Relaxed structures from a DFT study of Ir (Fm-3m); in biaxial tension in (100)

They can include metastable forms, forms that only their symmetry keeps from distorting, and reference structures, such as a clean host or a free molecule. Many lattices were held, and may come from another functional.

The crystal (Ir), relaxed in r2SCAN with its biaxial tensile strain held at 0.8% and its other strains free:
{"group": "I4/mmm", "cell": {"a": 2.739, "c": 3.819}, "sites": [["Ir", "2a", 0, 0, 0]]}

The crystal (Ir), relaxed in r2SCAN with its biaxial tensile strain held at 2% and its other strains free:
{"group": "I4/mmm", "cell": {"a": 2.772, "c": 3.785}, "sites": [["Ir", "2a", 0, 0, 0]]}

The crystal (Ir), relaxed in r2SCAN with its biaxial tensile strain held at 4% and its other strains free:
{"group": "I4/mmm", "cell": {"a": 2.826, "c": 3.726}, "sites": [["Ir", "2a", 0, 0, 0]]}

The crystal (Ir), relaxed in r2SCAN with its biaxial tensile strain held at 6% and its other strains free:
{"group": "I4/mmm", "cell": {"a": 2.881, "c": 3.668}, "sites": [["Ir", "2a", 0, 0, 0]]}

The crystal (Ir), relaxed in r2SCAN with its biaxial tensile strain held at 8% and its other strains free:
{"group": "I4/mmm", "cell": {"a": 2.935, "c": 3.604}, "sites": [["Ir", "2a", 0, 0, 0]]}

The crystal (Ir), relaxed in r2SCAN with its biaxial tensile strain held at 10% and its other strains free:
{"group": "I4/mmm", "cell": {"a": 2.99, "c": 3.533}, "sites": [["Ir", "2a", 0, 0, 0]]}

The crystal (Ir), relaxed in r2SCAN with its biaxial tensile strain held at 12% and its other strains free:
{"group": "I4/mmm", "cell": {"a": 3.044, "c": 3.446}, "sites": [["Ir", "2a", 0, 0, 0]]}

The crystal (Ir), relaxed in r2SCAN with its biaxial tensile strain held at 14% and its other strains free:
{"group": "I4/mmm", "cell": {"a": 3.098, "c": 3.252}, "sites": [["Ir", "2a", 0, 0, 0]]}

The crystal (Ir), relaxed in r2SCAN with its biaxial tensile strain held at 13% and its other strains free:
{"group": "I4/mmm", "cell": {"a": 3.071, "c": 3.382}, "sites": [["Ir", "2a", 0, 0, 0]]}

The crystal (Ir), relaxed in r2SCAN with its biaxial tensile strain held at 12.5% and its other strains free:
{"group": "I4/mmm", "cell": {"a": 3.057, "c": 3.414}, "sites": [["Ir", "2a", 0, 0, 0]]}

The crystal (Ir), relaxed in r2SCAN with its biaxial tensile strain held at 11.15% and its other strains free:
{"group": "I4/mmm", "cell": {"a": 3.021, "c": 3.486}, "sites": [["Ir", "2a", 0, 0, 0]]}

The crystal (Ir), relaxed in PBEsol with its biaxial tensile strain held at 0.8% and its other strains free:
{"group": "I4/mmm", "cell": {"a": 2.73, "c": 3.805}, "sites": [["Ir", "2a", 0, 0, 0]]}

The crystal (Ir), relaxed in PBEsol with its biaxial tensile strain held at 2% and its other strains free:
{"group": "I4/mmm", "cell": {"a": 2.762, "c": 3.77}, "sites": [["Ir", "2a", 0, 0, 0]]}

The crystal (Ir), relaxed in PBEsol with its biaxial tensile strain held at 4% and its other strains free:
{"group": "I4/mmm", "cell": {"a": 2.816, "c": 3.711}, "sites": [["Ir", "2a", 0, 0, 0]]}

The crystal (Ir), relaxed in PBEsol with its biaxial tensile strain held at 6% and its other strains free:
{"group": "I4/mmm", "cell": {"a": 2.87, "c": 3.651}, "sites": [["Ir", "2a", 0, 0, 0]]}

The crystal (Ir), relaxed in PBEsol with its biaxial tensile strain held at 8% and its other strains free:
{"group": "I4/mmm", "cell": {"a": 2.925, "c": 3.587}, "sites": [["Ir", "2a", 0, 0, 0]]}

The crystal (Ir), relaxed in PBEsol with its biaxial tensile strain held at 10% and its other strains free:
{"group": "I4/mmm", "cell": {"a": 2.979, "c": 3.515}, "sites": [["Ir", "2a", 0, 0, 0]]}

The crystal (Ir), relaxed in PBEsol with its biaxial tensile strain held at 12% and its other strains free:
{"group": "I4/mmm", "cell": {"a": 3.033, "c": 3.426}, "sites": [["Ir", "2a", 0, 0, 0]]}

The crystal (Ir), relaxed in PBEsol with its biaxial tensile strain held at 14% and its other strains free:
{"group": "I4/mmm", "cell": {"a": 3.087, "c": 2.84}, "sites": [["Ir", "2a", 0, 0, 0]]}

The crystal (Ir), relaxed in PBEsol with its biaxial tensile strain held at 13% and its other strains free:
{"group": "I4/mmm", "cell": {"a": 3.06, "c": 3.359}, "sites": [["Ir", "2a", 0, 0, 0]]}

The crystal (Ir), relaxed in PBEsol with its biaxial tensile strain held at 12.5% and its other strains free:
{"group": "I4/mmm", "cell": {"a": 3.047, "c": 3.394}, "sites": [["Ir", "2a", 0, 0, 0]]}

The crystal (Ir), relaxed in PBEsol with its biaxial tensile strain held at 11.08% and its other strains free:
{"group": "I4/mmm", "cell": {"a": 3.008, "c": 3.47}, "sites": [["Ir", "2a", 0, 0, 0]]}

The crystal (Ir), relaxed in RPBE with its biaxial tensile strain held at 0.8% and its other strains free:
{"group": "I4/mmm", "cell": {"a": 2.769, "c": 3.861}, "sites": [["Ir", "2a", 0, 0, 0]]}

The crystal (Ir), relaxed in RPBE with its biaxial tensile strain held at 2% and its other strains free:
{"group": "I4/mmm", "cell": {"a": 2.802, "c": 3.826}, "sites": [["Ir", "2a", 0, 0, 0]]}

The crystal (Ir), relaxed in RPBE with its biaxial tensile strain held at 4% and its other strains free:
{"group": "I4/mmm", "cell": {"a": 2.857, "c": 3.769}, "sites": [["Ir", "2a", 0, 0, 0]]}

The crystal (Ir), relaxed in RPBE with its biaxial tensile strain held at 6% and its other strains free:
{"group": "I4/mmm", "cell": {"a": 2.912, "c": 3.709}, "sites": [["Ir", "2a", 0, 0, 0]]}

The crystal (Ir), relaxed in RPBE with its biaxial tensile strain held at 8% and its other strains free:
{"group": "I4/mmm", "cell": {"a": 2.967, "c": 3.646}, "sites": [["Ir", "2a", 0, 0, 0]]}

The crystal (Ir), relaxed in RPBE with its biaxial tensile strain held at 10% and its other strains free:
{"group": "I4/mmm", "cell": {"a": 3.022, "c": 3.576}, "sites": [["Ir", "2a", 0, 0, 0]]}

The crystal (Ir), relaxed in RPBE with its biaxial tensile strain held at 12% and its other strains free:
{"group": "I4/mmm", "cell": {"a": 3.077, "c": 3.489}, "sites": [["Ir", "2a", 0, 0, 0]]}

The crystal (Ir), relaxed in RPBE with its biaxial tensile strain held at 14% and its other strains free:
{"group": "I4/mmm", "cell": {"a": 3.132, "c": 3.261}, "sites": [["Ir", "2a", 0, 0, 0]]}

The crystal (Ir), relaxed in RPBE with its biaxial tensile strain held at 13% and its other strains free:
{"group": "I4/mmm", "cell": {"a": 3.105, "c": 3.424}, "sites": [["Ir", "2a", 0, 0, 0]]}

The crystal (Ir), relaxed in RPBE with its biaxial tensile strain held at 12.5% and its other strains free:
{"group": "I4/mmm", "cell": {"a": 3.091, "c": 3.457}, "sites": [["Ir", "2a", 0, 0, 0]]}

The crystal (Ir), relaxed in RPBE with its biaxial tensile strain held at 11.1% and its other strains free:
{"group": "I4/mmm", "cell": {"a": 3.052, "c": 3.531}, "sites": [["Ir", "2a", 0, 0, 0]]}
